Relaxed structures from a DFT study of cyclo[C(CH2CH3)CH2CH2CH2CH2] adsorbed on Al/Ni-terminated NiAl(110)

They can include metastable forms and reference structures, such as a clean host or a free molecule. Learned potentials proposed many of the starting structures, and made any amorphous part.

A slab (Al32C7H13Ni32), relaxed in rev-vdW-DF2 with the first 32 atoms held:
84
Lattice="9.9787 0 0 -3.3262 9.408 0 0 0 25" pbc="T T F"
Ni 0 0 6
Al 2.495 0 6
Ni 4.989 0 6
Al 7.484 0 6
Al -0.832 2.352 6
Ni 1.663 2.352 6
Al 4.158 2.352 6
Ni 6.652 2.352 6
Ni -1.663 4.704 6
Al 0.832 4.704 6
Ni 3.326 4.704 6
Al 5.821 4.704 6
Al -2.495 7.056 6
Ni 0 7.056 6
Al 2.495 7.056 6
Ni 4.989 7.056 6
Al 0.832 1.176 8.037
Ni 3.326 1.176 8.037
Al 5.821 1.176 8.037
Ni 8.316 1.176 8.037
Ni 0 3.528 8.037
Al 2.495 3.528 8.037
Ni 4.989 3.528 8.037
Al 7.484 3.528 8.037
Al -0.832 5.88 8.037
Ni 1.663 5.88 8.037
Al 4.158 5.88 8.037
Ni 6.653 5.88 8.037
Ni -1.663 8.232 8.037
Al 0.832 8.232 8.037
Ni 3.326 8.232 8.037
Al 5.821 8.232 8.037
Ni 6.651 2.349 10.026
Ni 1.658 2.356 10.021
Ni -1.661 4.704 10.026
Al 0.831 4.713 10.049
Ni 3.333 4.701 10.01
Al -2.488 7.056 10.047
Ni 4.999 7.058 10.019
Ni 6.64 9.407 10.014
Al 2.494 0.002 10.07
Al 4.158 2.342 10.051
Al 9.143 2.352 10.054
Al 5.827 4.702 10.052
Ni 0.02 7.087 10.073
Al 2.497 7.06 10.058
Ni 1.641 9.38 10.072
Al 4.147 9.405 10.054
Ni 3.325 1.179 11.983
Ni 8.306 1.169 11.976
Ni 0.003 3.533 11.97
Ni 4.989 3.523 11.968
Ni 1.675 5.896 11.961
Ni 6.66 5.886 11.974
Ni -1.671 8.229 11.966
Ni 3.317 8.219 11.978
Al 0.814 1.175 12.122
Al 5.825 1.174 12.138
Al 2.493 3.542 12.114
Al -0.831 5.878 12.134
Al 4.173 5.871 12.117
Al 5.82 8.233 12.145
Al 7.484 3.527 12.162
Al 0.818 8.235 12.694
H 3.136 1.432 14.217
H 2.34 5.698 14.444
H 3.551 7.671 14.467
H -0.005 6.074 14.738
H -1.465 8.633 14.685
C 0.669 8.21 14.818
H 5.678 0.257 15.041
C 2.843 1.078 15.229
C 0.645 6.753 15.321
C -0.586 8.968 15.27
C 2.108 6.283 15.357
C 2.96 7.575 15.4
H 1.884 1.56 15.474
C 1.956 8.732 15.479
H 3.607 1.459 15.924
H 2.303 5.615 16.209
H 3.683 7.588 16.229
H 0.227 6.758 16.348
H -0.798 8.665 16.318
H 1.728 8.96 16.542

A slab (Al32C7H13Ni32), relaxed in rev-vdW-DF2 with the first 32 atoms held:
84
Lattice="9.9787 0 0 -3.3262 9.408 0 0 0 25" pbc="T T F"
Ni 0 0 6
Al 2.495 0 6
Ni 4.989 0 6
Al 7.484 0 6
Al -0.832 2.352 6
Ni 1.663 2.352 6
Al 4.158 2.352 6
Ni 6.652 2.352 6
Ni -1.663 4.704 6
Al 0.832 4.704 6
Ni 3.326 4.704 6
Al 5.821 4.704 6
Al -2.495 7.056 6
Ni 0 7.056 6
Al 2.495 7.056 6
Ni 4.989 7.056 6
Al 0.832 1.176 8.037
Ni 3.326 1.176 8.037
Al 5.821 1.176 8.037
Ni 8.316 1.176 8.037
Ni 0 3.528 8.037
Al 2.495 3.528 8.037
Ni 4.989 3.528 8.037
Al 7.484 3.528 8.037
Al -0.832 5.88 8.037
Ni 1.663 5.88 8.037
Al 4.158 5.88 8.037
Ni 6.653 5.88 8.037
Ni -1.663 8.232 8.037
Al 0.832 8.232 8.037
Ni 3.326 8.232 8.037
Al 5.821 8.232 8.037
Al 2.494 0.004 10.047
Al 7.485 0 10.049
Al -0.825 2.352 10.046
Ni 6.662 2.353 10.016
Al 5.818 4.706 10.045
Ni 8.307 4.706 10.019
Ni -0.005 7.058 10.018
Ni 4.992 7.058 10.02
Ni 1.67 9.401 10.018
Ni 6.651 9.402 10.019
Al 4.158 2.349 10.072
Ni 1.689 2.384 10.091
Al 0.832 4.704 10.071
Ni 3.307 4.677 10.075
Al 2.496 7.048 10.051
Al -2.495 7.054 10.052
Ni 3.325 1.153 11.976
Ni 8.315 1.177 11.969
Ni -0.014 3.519 11.969
Ni 5 3.538 11.959
Ni 1.67 5.881 11.979
Ni 6.657 5.878 11.974
Ni -1.661 8.226 11.969
Ni 3.328 8.235 11.967
Al 0.82 1.159 12.113
Al 5.829 1.18 12.135
Al -0.832 5.876 12.145
Al 4.176 5.887 12.119
Al 0.832 8.227 12.131
Al 7.48 3.526 12.154
Al 5.821 8.23 12.16
Al 2.491 3.542 12.606
H 3.418 1.405 14.176
H 1.979 6.129 14.319
H 0.233 3.325 14.546
H 0.821 0.944 14.739
C 2.478 3.354 14.7
H 4.093 4.79 14.941
C 3.293 2.077 15.059
C 1.047 3.06 15.247
H 4.318 2.32 15.386
C 3.098 4.585 15.382
C 2.252 5.854 15.358
C 1.029 1.576 15.627
H 2.798 6.709 15.784
H 1.31 5.737 15.913
C 2.461 1.317 16.099
H 2.721 0.248 16.153
H 0.871 3.661 16.158
H 0.256 1.333 16.372
H 3.3 4.321 16.443
H 2.609 1.749 17.104

A slab (Al32C7H13Ni32), relaxed in rev-vdW-DF2 with the first 32 atoms held:
84
Lattice="9.9787 0 0 -3.3262 9.408 0 0 0 25" pbc="T T F"
Ni 0 0 6
Al 2.495 0 6
Ni 4.989 0 6
Al 7.484 0 6
Al -0.832 2.352 6
Ni 1.663 2.352 6
Al 4.158 2.352 6
Ni 6.652 2.352 6
Ni -1.663 4.704 6
Al 0.832 4.704 6
Ni 3.326 4.704 6
Al 5.821 4.704 6
Al -2.495 7.056 6
Ni 0 7.056 6
Al 2.495 7.056 6
Ni 4.989 7.056 6
Al 0.832 1.176 8.037
Ni 3.326 1.176 8.037
Al 5.821 1.176 8.037
Ni 8.316 1.176 8.037
Ni 0 3.528 8.037
Al 2.495 3.528 8.037
Ni 4.989 3.528 8.037
Al 7.484 3.528 8.037
Al -0.832 5.88 8.037
Ni 1.663 5.88 8.037
Al 4.158 5.88 8.037
Ni 6.653 5.88 8.037
Ni -1.663 8.232 8.037
Al 0.832 8.232 8.037
Ni 3.326 8.232 8.037
Al 5.821 8.232 8.037
Al 7.479 0.002 10.046
Ni 9.97 0.001 10.014
Al 4.161 2.349 10.047
Ni 1.659 2.36 10.021
Ni 6.656 2.358 10.018
Al 0.828 4.705 10.043
Ni 3.331 4.698 10.016
Ni 8.312 4.699 10.02
Al -2.493 7.052 10.042
Ni 4.997 7.054 10.021
Al 2.497 0.004 10.074
Al -0.83 2.352 10.051
Al 5.82 4.705 10.052
Ni 0.017 7.081 10.078
Al 2.496 7.058 10.069
Ni 1.641 9.378 10.095
Ni 3.333 1.213 11.976
Ni 8.32 1.177 11.97
Ni 0.002 3.525 11.973
Ni 4.989 3.534 11.972
Ni 1.658 5.859 11.954
Ni 6.649 5.88 11.973
Ni -1.685 8.215 11.951
Ni 3.353 8.244 11.969
Al 0.83 1.17 12.138
Al 5.836 1.195 12.119
Al -0.842 5.864 12.126
Al 4.153 5.879 12.146
Al 2.494 3.538 12.152
Al 7.485 3.529 12.162
Al 5.827 8.234 12.154
Al 0.826 8.217 12.538
H 3.313 0.898 14.266
H 3.06 8.261 14.373
C 0.829 8.287 14.627
H -0.81 6.859 14.688
H 5.97 1.183 14.852
H 0.792 6.131 14.85
C 3.415 0.162 15.098
C 2.29 8.46 15.146
C 0.182 6.998 15.167
H -0.943 9.361 15.426
C 5.716 0.487 15.678
H 2.494 7.737 15.956
C 4.302 0.799 16.177
H 4.114 1.877 16.301
H 6.498 0.611 16.443
C -0.027 6.932 16.686
H -0.481 5.969 16.964
H -0.7 7.728 17.036
H 4.132 0.314 17.153
H 0.92 7.023 17.238

A slab (Al32C7H13Ni32), relaxed in rev-vdW-DF2 with the first 32 atoms held:
84
Lattice="9.9787 0 0 -3.3262 9.408 0 0 0 25" pbc="T T F"
Ni 0 0 6
Al 2.495 0 6
Ni 4.989 0 6
Al 7.484 0 6
Al -0.832 2.352 6
Ni 1.663 2.352 6
Al 4.158 2.352 6
Ni 6.652 2.352 6
Ni -1.663 4.704 6
Al 0.832 4.704 6
Ni 3.326 4.704 6
Al 5.821 4.704 6
Al -2.495 7.056 6
Ni 0 7.056 6
Al 2.495 7.056 6
Ni 4.989 7.056 6
Al 0.832 1.176 8.037
Ni 3.326 1.176 8.037
Al 5.821 1.176 8.037
Ni 8.316 1.176 8.037
Ni 0 3.528 8.037
Al 2.495 3.528 8.037
Ni 4.989 3.528 8.037
Al 7.484 3.528 8.037
Al -0.832 5.88 8.037
Ni 1.663 5.88 8.037
Al 4.158 5.88 8.037
Ni 6.653 5.88 8.037
Ni -1.663 8.232 8.037
Al 0.832 8.232 8.037
Ni 3.326 8.232 8.037
Al 5.821 8.232 8.037
Ni 0.01 0 10.014
Ni 1.654 2.354 10.018
Al 9.143 2.355 10.044
Ni -1.66 4.709 10.019
Ni 3.318 4.708 10.014
Al 5.824 4.699 10.046
Ni -0.002 7.051 10.019
Al 2.493 7.061 10.049
Ni 4.994 7.051 10.019
Al -0.827 9.406 10.045
Ni 5.009 0.028 10.086
Ni 6.631 2.322 10.089
Al 4.157 2.352 10.07
Al 0.831 4.703 10.053
Al -2.493 7.057 10.05
Al 4.157 9.406 10.075
Ni 3.306 1.165 11.962
Ni 8.341 1.189 11.963
Ni 0.004 3.525 11.975
Ni 4.991 3.545 11.966
Ni 1.666 5.874 11.972
Ni 6.655 5.883 11.968
Ni -1.661 8.232 11.971
Ni 3.323 8.208 11.98
Al 2.495 3.525 12.145
Al 7.502 3.541 12.122
Al 4.16 5.872 12.131
Al 0.821 8.214 12.125
Al 5.83 8.236 12.132
Al 0.832 1.174 12.153
Al -0.83 5.879 12.162
Al 5.834 1.162 12.548
H 3.491 8.098 14.337
H 5.071 3.36 14.35
H 3.602 1.144 14.552
C 5.772 1.297 14.629
H 7.909 0.991 14.777
C 5.7 2.779 15.057
H 6.691 3.266 15.061
C 4.434 0.775 15.186
H 1.024 9.084 15.195
C 6.997 0.64 15.297
C 3.666 8.527 15.346
H 4.63 8.132 15.703
H 2.875 8.131 16
H 7.094 1.022 16.334
C 5.022 2.784 16.457
H 4.305 3.614 16.535
C 4.324 1.407 16.587
H 3.278 1.492 16.919
H 4.844 0.777 17.326
H 5.764 2.931 17.255
